Relaxed surfaces of MoRu7 (P-6m2)

Miller indices refer to the conventional cell with roughly a = 5.5 Å, c = 4.3 Å. A slab's termination, or an adsorbate's site, needn't be the most stable one. Unless it was free, the lattice is the bulk crystal's, which may come from another functional.

A (0001) slab (2 Mo and 14 Ru atoms), relaxed in RPBE with the first 8 atoms held:
16
Lattice="5.4955 0 0 -2.7477 4.7592 0 0 0 21.0925" pbc="T T F"
Ru 1.359 0.784 6.144
Ru 4.137 0.784 6.144
Ru 0 3.173 6.14
Ru 2.748 3.19 6.144
Mo 0 0 8.211
Ru -1.35 2.394 8.211
Ru 1.35 2.394 8.211
Ru 0 4.731 8.211
Ru 1.373 0.792 10.433
Ru 4.123 0.792 10.433
Ru 0 3.173 10.433
Ru 2.748 3.174 10.433
Mo 0 0 12.477
Ru -1.367 2.383 12.52
Ru 1.367 2.383 12.52
Ru 0 4.752 12.52

A (0001) slab (2 Mo and 14 Ru atoms), relaxed in RPBE with the first 8 atoms held:
16
Lattice="5.4955 0 0 -2.7477 4.7592 0 0 0 21.0925" pbc="T T F"
Ru -1.366 2.384 6.11
Ru 1.366 2.384 6.11
Ru 0 4.75 6.11
Mo 0 0 6.165
Ru 1.391 0.803 8.211
Ru 4.104 0.803 8.211
Ru 0 3.173 8.211
Ru 2.748 3.153 8.211
Ru -1.351 2.393 10.425
Ru 1.351 2.393 10.425
Ru 0 4.733 10.425
Mo 0 0 10.455
Ru 1.361 0.786 12.494
Ru 4.134 0.786 12.494
Ru 0 3.173 12.49
Ru 2.748 3.188 12.494

A (0001) slab with CO added as an adsorbate (1 C, 2 Mo, 1 O and 14 Ru atoms), relaxed in RPBE with the first 8 atoms held:
18
Lattice="5.4955 0 0 -2.7477 4.7592 0 0 0 21.0925" pbc="T T F"
Ru 1.359 0.784 6.144
Ru 4.137 0.784 6.144
Ru 0 3.173 6.14
Ru 2.748 3.19 6.144
Mo 0 0 8.211
Ru -1.35 2.394 8.211
Ru 1.35 2.394 8.211
Ru 0 4.731 8.211
Ru 1.379 0.793 10.411
Ru 4.117 0.793 10.411
Ru 0 3.154 10.43
Ru 2.748 3.167 10.415
Mo 0 0.001 12.448
Ru -1.365 2.369 12.498
Ru 1.363 2.368 12.498
Ru -0.001 4.74 12.669
C -0.013 4.72 14.561
O -0.022 4.708 15.727

A (0001) slab with CO added as an adsorbate (1 C, 2 Mo, 1 O and 14 Ru atoms), relaxed in RPBE with the first 8 atoms held:
18
Lattice="5.4955 0 0 -2.7477 4.7592 0 0 0 21.0925" pbc="T T F"
Ru 1.359 0.784 6.144
Ru 4.137 0.784 6.144
Ru 0 3.173 6.14
Ru 2.748 3.19 6.144
Mo 0 0 8.211
Ru -1.35 2.394 8.211
Ru 1.35 2.394 8.211
Ru 0 4.731 8.211
Ru 1.377 0.795 10.401
Ru 4.11 0.795 10.401
Ru -0.004 3.17 10.437
Ru 2.744 3.162 10.402
Mo 2.742 4.755 12.435
Ru 1.369 2.375 12.556
Ru 4.115 2.374 12.556
Ru -0.006 4.755 12.557
C -0.005 3.17 13.981
O -0.007 3.167 15.179

A (0001) slab with CO added as an adsorbate (1 C, 2 Mo, 1 O and 14 Ru atoms), relaxed in RPBE with the first 8 atoms held:
18
Lattice="5.4955 0 0 -2.7477 4.7592 0 0 0 21.0925" pbc="T T F"
Ru -1.366 2.384 6.11
Ru 1.366 2.384 6.11
Ru 0 4.75 6.11
Mo 0 0 6.165
Ru 1.391 0.803 8.211
Ru 4.104 0.803 8.211
Ru 0 3.173 8.211
Ru 2.748 3.153 8.211
Mo 0.001 0 10.445
Ru -1.366 2.383 10.403
Ru 1.368 2.383 10.403
Ru 0.001 4.751 10.403
Ru 1.374 0.792 12.477
Ru 4.124 0.792 12.477
Ru 2.749 3.173 12.477
Ru 0.002 3.172 12.612
C 0 3.17 14.51
O -0.001 3.168 15.675
